Relaxed structures from a DFT study of N on C's site next to a vacancy of Si in SiC (P63mc); 4H polytype, on the Si site with 4 C at 1.88 to 1.89 Å and the C site with 4 Si at 1.88 to 1.90 Å

They can include metastable forms, forms that only their symmetry keeps from distorting, and reference structures, such as a clean host or a free molecule. Many lattices were held, and may come from another functional. Learned potentials proposed many of the starting structures, and made any amorphous part.

A supercell with the defect (79 C, 1 N and 79 Si atoms, charge -3), relaxed in r2SCAN:
159
Lattice="-6.1558 10.6622 0 7.6948 -2.6655 -10.0772 -12.3116 -5.3311 0" pbc="T T T"
C -6.158 -5.33 -8.189
C -3.078 -5.33 -8.191
C -7.687 -2.666 -8.187
C -4.612 -2.667 -8.188
C -1.537 -2.665 -8.187
C 1.539 -2.659 -8.187
C 4.615 -2.664 -8.191
C -9.232 0 -8.186
C -6.15 0.003 -8.194
C -3.061 0.01 -8.219
C -0.016 0.014 -8.217
C 3.072 0.006 -8.194
C -10.775 2.671 -8.185
C -7.701 2.663 -8.186
C -4.618 2.666 -8.193
C 1.542 2.668 -8.189
C -6.154 5.33 -8.189
C -3.076 5.334 -8.192
C 0.001 5.334 -8.189
C -1.538 2.667 -8.023
Si -4.617 -6.22 -7.555
Si -6.154 -3.552 -7.556
Si -3.073 -3.556 -7.553
Si 0.003 -3.555 -7.56
Si -7.692 -0.887 -7.563
Si -4.6 -0.876 -7.576
Si -1.538 -0.874 -7.567
Si 1.522 -0.877 -7.573
Si 4.609 -0.89 -7.564
Si -9.237 1.775 -7.558
Si -6.144 1.787 -7.565
Si -3.035 1.811 -7.584
Si -0.043 1.812 -7.581
Si 3.067 1.787 -7.564
Si -7.691 4.442 -7.558
Si -4.6 4.436 -7.569
Si -1.539 4.398 -7.584
Si 1.526 4.437 -7.566
Si -3.08 7.096 -7.565
Si -0.003 7.095 -7.564
C -7.699 -6.22 -5.671
C -9.226 -3.554 -5.662
C -6.152 -3.556 -5.664
C -3.076 -3.561 -5.661
C -10.774 -0.89 -5.659
C -7.693 -0.89 -5.663
C -4.615 -0.889 -5.679
C -1.54 -0.883 -5.671
C 1.534 -0.888 -5.67
C -12.311 1.783 -5.661
C -9.237 1.776 -5.661
C -6.164 1.777 -5.664
C -3.106 1.761 -5.653
C -10.77 4.444 -5.663
C -7.697 4.442 -5.664
C -4.613 4.44 -5.667
C -6.157 7.107 -5.666
C -3.083 7.113 -5.663
C 0.027 1.762 -5.649
C -1.539 4.473 -5.649
Si -1.541 2.666 -5.095
Si -6.156 -5.335 -5.035
Si -7.689 -2.669 -5.034
Si -4.61 -2.663 -5.036
Si -1.54 -2.661 -5.035
Si -9.236 -0.003 -5.038
Si -6.151 0.001 -5.041
Si -3.082 0.006 -5.037
Si 0.002 0.007 -5.034
Si 3.075 0 -5.041
Si -10.774 2.668 -5.034
Si -7.696 2.668 -5.034
Si -4.615 2.66 -5.038
Si 1.538 2.658 -5.037
Si -9.231 5.326 -5.004
Si -6.15 5.325 -5.037
Si -3.072 5.332 -5.036
Si -0.008 5.333 -5.038
Si -4.621 7.997 -5.038
Si -1.542 7.996 -5.041
C -9.237 -5.333 -3.152
C -4.608 -2.663 -3.168
C -6.153 -0.004 -3.153
C -13.853 2.663 -3.15
C -1.539 2.665 -3.167
C -12.316 5.32 -3.168
C -6.154 5.322 -3.168
C -7.701 8 -3.167
C -10.766 -2.664 -3.144
C -7.688 -2.67 -3.145
C -12.306 0 -3.145
C -9.229 -0.002 -3.148
C -3.078 -0.004 -3.147
C -0.003 -0.007 -3.144
C -10.77 2.663 -3.146
C -7.697 2.665 -3.147
C -4.621 2.666 -3.145
C -9.234 5.316 -3.122
C -3.082 5.333 -3.144
C -4.624 7.993 -3.147
Si -7.683 -4.453 -2.504
Si -10.777 -4.446 -2.517
Si -12.315 -1.782 -2.526
Si -9.226 -1.781 -2.513
Si -6.137 -1.788 -2.503
Si -3.075 -1.789 -2.515
Si -13.85 0.884 -2.518
Si -10.769 0.886 -2.511
Si -7.687 0.888 -2.512
Si -4.614 0.888 -2.519
Si -1.541 0.89 -2.524
Si -9.233 3.548 -2.478
Si -15.395 3.55 -2.517
Si -12.307 3.56 -2.523
Si -6.16 3.564 -2.522
Si -3.076 3.552 -2.526
Si -10.778 6.221 -2.46
Si -7.686 6.222 -2.46
Si -4.63 6.211 -2.502
Si -6.17 8.874 -2.5
N -9.236 3.28 -0.737
C -10.929 6.304 -0.694
C -7.532 6.311 -0.694
C -10.781 -4.433 -0.622
C -12.317 -1.783 -0.625
C -9.23 -1.777 -0.62
C -6.157 -1.748 -0.615
C -13.832 0.887 -0.622
C -10.775 0.873 -0.618
C -7.685 0.888 -0.619
C -4.617 0.894 -0.623
C -1.545 0.892 -0.624
C -15.383 3.551 -0.623
C -12.283 3.555 -0.634
C -6.183 3.561 -0.631
C -3.081 3.555 -0.625
C -13.886 6.205 -0.615
C -4.58 6.207 -0.612
C -9.232 8.886 -0.627
C -6.146 8.917 -0.611
Si -12.313 -5.324 -0.001
Si -10.77 -2.664 -0.004
Si -7.68 -2.674 -0.007
Si -15.377 0.004 -0.002
Si -12.304 -0.007 -0.002
Si -9.226 0 -0.001
Si -6.158 0.001 -0.001
Si -3.082 -0.015 -0.008
Si -13.829 2.673 -0.008
Si -10.732 2.675 -0.031
Si -7.736 2.682 -0.03
Si -4.638 2.674 -0.009
Si -1.547 2.661 -0.003
Si -15.401 5.332 -0.001
Si -12.266 5.363 -0.019
Si -6.199 5.366 -0.017
Si -10.766 7.942 -0.022
Si -7.696 7.946 -0.019
Si -4.624 7.989 -0.006
